Relaxed structures from a DFT study of one Au atom on free-standing pristine monolayer h-BN, at 2% biaxial tension

They can include metastable forms and reference structures, such as a clean host or a free molecule. Learned potentials proposed many of the starting structures, and made any amorphous part.

A slab (AuB36N36, net moment 1 μB), relaxed in r2SCAN+rVV10:
73
Lattice="15.2964 0 0 -7.6482 13.247 0 0 0 14" pbc="T T F"
N 1.274 0.737 5.756
N 3.824 0.737 5.757
N 6.372 0.737 5.76
N 8.921 0.737 5.76
N 11.47 0.737 5.759
N 14.02 0.747 5.756
B 0.002 1.478 5.759
B 2.55 1.473 5.758
B 5.098 1.473 5.759
B 7.646 1.473 5.761
B 10.195 1.473 5.761
B 12.742 1.478 5.76
N 0 2.947 5.758
N 2.549 2.945 5.759
N 5.098 2.944 5.76
N 7.647 2.944 5.762
N 10.196 2.945 5.762
N 12.744 2.947 5.759
B -1.276 3.682 5.761
B 1.275 3.682 5.76
B 3.823 3.68 5.76
B 6.372 3.68 5.761
B 8.921 3.68 5.763
B 11.47 3.682 5.762
N -1.276 5.153 5.763
N 1.274 5.153 5.761
N 3.823 5.152 5.76
N 6.372 5.152 5.761
N 8.921 5.152 5.762
N 11.471 5.153 5.764
B -2.551 5.889 5.764
B -0.001 5.889 5.763
B 2.548 5.888 5.761
B 5.097 5.888 5.76
B 7.647 5.887 5.761
B 10.196 5.888 5.763
N -2.551 7.36 5.764
N -0.002 7.36 5.763
N 2.548 7.359 5.76
N 5.097 7.359 5.758
N 7.647 7.359 5.758
N 10.197 7.359 5.761
B -3.825 8.096 5.762
B -1.276 8.096 5.764
B 1.273 8.096 5.761
B 3.822 8.094 5.757
B 6.372 8.094 5.757
B 8.922 8.094 5.758
N -3.825 9.567 5.76
N -1.276 9.568 5.762
N 1.273 9.567 5.76
N 3.821 9.565 5.754
N 6.372 9.567 5.754
N 8.923 9.565 5.754
B -5.099 10.303 5.756
B -2.55 10.304 5.76
B -0.002 10.304 5.761
B 2.546 10.303 5.757
B 5.094 10.298 5.756
B 7.65 10.297 5.756
N -5.097 11.775 5.754
N -2.55 11.776 5.759
N -0.002 11.776 5.76
N 2.545 11.775 5.756
N 5.088 11.77 5.754
N 7.656 11.77 5.754
B -6.368 12.512 5.757
B -3.823 12.512 5.757
B -1.276 12.512 5.76
B 1.271 12.512 5.759
B 3.816 12.512 5.758
B 6.372 12.512 5.821
Au 6.392 12.477 8.246

A slab (AuB36N36, net moment 1 μB), relaxed in r2SCAN+rVV10:
73
Lattice="15.2964 0 0 -7.6482 13.247 0 0 0 14" pbc="T T F"
N 1.265 0.741 5.831
N 3.819 0.741 5.797
N 6.365 0.741 5.798
N 8.913 0.741 5.799
N 11.461 0.741 5.799
N 14.007 0.741 5.798
B -0.029 1.488 5.827
B 2.559 1.488 5.826
B 5.094 1.478 5.799
B 7.64 1.477 5.799
B 10.187 1.477 5.8
B 12.732 1.478 5.8
N 5.09 2.95 5.799
N 7.639 2.949 5.799
N 10.187 2.949 5.8
N 12.736 2.95 5.801
N -0.012 2.953 5.798
N 2.542 2.953 5.797
B -1.288 3.688 5.8
B 1.265 3.688 5.801
B 3.818 3.688 5.799
B 6.365 3.686 5.8
B 8.913 3.685 5.8
B 11.461 3.686 5.801
N -1.286 5.158 5.799
N 1.265 5.157 5.799
N 3.815 5.158 5.798
N 6.364 5.157 5.799
N 8.913 5.157 5.799
N 11.462 5.157 5.8
B -2.56 5.893 5.8
B -0.01 5.893 5.8
B 2.54 5.893 5.799
B 5.09 5.893 5.799
B 7.639 5.892 5.8
B 10.187 5.892 5.8
N -2.559 7.364 5.799
N -0.01 7.365 5.799
N 2.54 7.365 5.799
N 5.089 7.364 5.799
N 7.638 7.364 5.799
N 10.188 7.364 5.799
B -3.834 8.099 5.799
B -1.285 8.1 5.8
B 1.265 8.101 5.8
B 3.814 8.1 5.799
B 6.363 8.099 5.799
B 8.913 8.099 5.8
N -3.833 9.571 5.797
N -1.284 9.572 5.799
N 1.265 9.572 5.799
N 3.814 9.572 5.799
N 6.363 9.571 5.797
N 8.913 9.571 5.799
B -5.107 10.303 5.799
B -2.559 10.307 5.799
B -0.01 10.308 5.8
B 2.539 10.308 5.8
B 5.089 10.307 5.799
B 7.637 10.303 5.799
N -5.106 11.776 5.797
N -2.559 11.78 5.798
N -0.01 11.78 5.799
N 2.539 11.78 5.799
N 5.089 11.78 5.799
N 7.636 11.776 5.797
B -6.383 12.494 5.826
B -3.831 12.515 5.801
B -1.283 12.516 5.799
B 1.265 12.516 5.8
B 3.813 12.516 5.8
B 6.361 12.515 5.801
Au 1.248 0.751 8.203

A slab (AuB36N36, net moment 1 μB), relaxed in r2SCAN+rVV10:
73
Lattice="15.2964 0 0 -7.6482 13.247 0 0 0 14" pbc="T T F"
N 1.282 0.748 0.005
N 3.83 0.745 0.007
N 6.379 0.745 0.007
N 8.927 0.745 0.007
N 11.475 0.745 0.008
N 14.024 0.748 0.005
B 0.005 1.483 0.008
B 2.558 1.484 0.006
B 5.105 1.481 0.008
B 7.653 1.481 0.008
B 10.201 1.481 0.008
B 12.748 1.484 0.007
N 0.005 2.953 0.006
N 2.555 2.954 0.005
N 5.104 2.953 0.007
N 7.653 2.952 0.008
N 10.202 2.953 0.007
N 12.751 2.954 0.005
B -1.271 3.689 0.007
B 1.28 3.689 0.007
B 3.83 3.689 0.007
B 6.378 3.688 0.008
B 8.927 3.688 0.008
B 11.476 3.689 0.007
N -1.27 5.16 0.006
N 1.279 5.16 0.006
N 3.829 5.16 0.006
N 6.378 5.16 0.007
N 8.928 5.16 0.007
N 11.477 5.16 0.007
B -2.545 5.896 0.007
B 0.005 5.896 0.007
B 2.554 5.896 0.007
B 5.103 5.895 0.007
B 7.653 5.894 0.008
B 10.202 5.895 0.007
N -2.545 7.368 0.007
N 0.005 7.368 0.007
N 2.554 7.368 0.007
N 5.103 7.366 0.006
N 7.653 7.366 0.008
N 10.203 7.366 0.006
B -3.819 8.103 0.007
B -1.27 8.104 0.007
B 1.279 8.104 0.007
B 3.828 8.103 0.007
B 6.377 8.099 0.008
B 8.929 8.099 0.007
N -3.819 9.576 0.006
N -1.27 9.576 0.006
N 1.279 9.576 0.007
N 3.828 9.576 0.006
N 6.376 9.572 0.006
N 8.93 9.572 0.005
B -5.092 10.31 0.009
B -2.544 10.312 0.007
B 0.005 10.312 0.007
B 2.553 10.312 0.007
B 5.101 10.31 0.009
B 7.653 10.29 0.034
N -5.089 11.784 0.005
N -2.543 11.784 0.005
N 0.005 11.784 0.006
N 2.552 11.784 0.006
N 5.099 11.784 0.005
N 7.653 11.784 0.038
B -6.35 12.531 0.033
B -3.814 12.521 0.006
B -1.269 12.52 0.007
B 1.278 12.52 0.007
B 3.824 12.521 0.007
B 6.359 12.531 0.034
Au 7.655 11.783 2.412

A slab (AuB36N36, net moment 1 μB), relaxed in r2SCAN+rVV10:
73
Lattice="15.2964 0 0 -7.6482 13.247 0 0 0 14" pbc="T T F"
Au 7.659 11.778 5.794
N 1.293 0.75 8.203
N 3.842 0.747 8.203
N 6.39 0.746 8.204
N 8.938 0.746 8.203
N 11.487 0.747 8.202
N 14.035 0.75 8.203
B 0.016 1.485 8.2
B 2.569 1.485 8.203
B 5.116 1.483 8.203
B 7.664 1.482 8.203
B 10.212 1.483 8.202
B 12.759 1.485 8.202
N 0.016 2.954 8.204
N 2.566 2.955 8.206
N 5.115 2.954 8.204
N 7.664 2.954 8.203
N 10.213 2.954 8.203
N 12.762 2.955 8.204
B -1.259 3.69 8.203
B 1.291 3.69 8.204
B 3.841 3.69 8.204
B 6.39 3.689 8.202
B 8.938 3.689 8.202
B 11.487 3.69 8.203
N -1.259 5.161 8.204
N 1.291 5.161 8.204
N 3.84 5.161 8.204
N 6.389 5.161 8.203
N 8.939 5.161 8.202
N 11.488 5.161 8.203
B -2.534 5.897 8.203
B 0.016 5.897 8.203
B 2.566 5.897 8.204
B 5.115 5.896 8.203
B 7.664 5.896 8.201
B 10.214 5.896 8.202
N -2.533 7.369 8.204
N 0.016 7.369 8.204
N 2.565 7.369 8.204
N 5.114 7.368 8.204
N 7.664 7.368 8.201
N 10.214 7.368 8.203
B -3.808 8.104 8.202
B -1.259 8.105 8.203
B 1.291 8.105 8.203
B 3.84 8.104 8.203
B 6.388 8.1 8.202
B 8.94 8.1 8.201
N -3.808 9.577 8.203
N -1.259 9.577 8.204
N 1.291 9.577 8.204
N 3.84 9.577 8.203
N 6.387 9.573 8.203
N 8.941 9.573 8.203
B -5.081 10.312 8.199
B -2.533 10.313 8.203
B 0.016 10.313 8.203
B 2.564 10.313 8.203
B 5.112 10.312 8.199
B 7.664 10.291 8.174
N -5.078 11.785 8.202
N -2.532 11.785 8.205
N 0.016 11.785 8.204
N 2.564 11.785 8.204
N 5.11 11.785 8.202
N 7.664 11.785 8.169
B -6.338 12.532 8.173
B -3.803 12.522 8.202
B -1.258 12.521 8.204
B 1.289 12.521 8.203
B 3.835 12.522 8.201
B 6.37 12.532 8.173

A slab (AuB36N36, net moment 1 μB), relaxed in r2SCAN+rVV10:
73
Lattice="15.2964 0 0 -7.6482 13.247 0 0 0 14" pbc="T T F"
N 1.313 0.717 5.794
N 3.86 0.717 5.793
N 6.407 0.717 5.799
N 8.955 0.717 5.806
N 11.501 0.717 5.807
N 14.056 0.717 5.834
B 0.053 1.463 5.827
B 2.588 1.454 5.795
B 5.134 1.453 5.797
B 7.681 1.453 5.804
B 10.226 1.454 5.809
B 12.762 1.463 5.835
N 0.036 2.928 5.801
N 2.585 2.925 5.796
N 5.133 2.925 5.797
N 7.681 2.925 5.804
N 10.23 2.925 5.811
N 12.778 2.928 5.808
B -1.241 3.663 5.809
B 1.312 3.664 5.8
B 3.859 3.661 5.797
B 6.407 3.661 5.801
B 8.955 3.661 5.808
B 11.502 3.664 5.811
N -1.241 5.132 5.806
N 1.31 5.134 5.799
N 3.858 5.133 5.797
N 6.407 5.132 5.8
N 8.956 5.133 5.806
N 11.505 5.134 5.808
B -2.516 5.869 5.807
B 0.034 5.869 5.804
B 2.584 5.869 5.799
B 5.133 5.868 5.799
B 7.682 5.868 5.803
B 10.23 5.869 5.807
N -2.516 7.34 5.805
N 0.034 7.34 5.803
N 2.583 7.34 5.8
N 5.133 7.339 5.799
N 7.682 7.339 5.8
N 10.231 7.34 5.802
B -3.79 8.076 5.802
B -1.241 8.076 5.804
B 1.309 8.076 5.802
B 3.858 8.075 5.8
B 6.407 8.074 5.8
B 8.957 8.075 5.8
N -3.79 9.548 5.798
N -1.241 9.548 5.801
N 1.308 9.548 5.803
N 3.857 9.546 5.8
N 6.407 9.546 5.799
N 8.957 9.546 5.795
B -5.065 10.283 5.796
B -2.515 10.284 5.799
B 0.034 10.284 5.803
B 2.583 10.283 5.803
B 5.131 10.279 5.801
B 7.683 10.279 5.797
N -5.065 11.756 5.793
N -2.516 11.756 5.796
N 0.034 11.756 5.802
N 2.583 11.756 5.805
N 5.13 11.752 5.801
N 7.684 11.751 5.795
B -6.337 12.49 5.797
B -3.789 12.492 5.795
B -1.241 12.492 5.8
B 1.307 12.492 5.805
B 3.855 12.49 5.808
B 6.407 12.47 5.828
Au 14.061 0.707 8.208
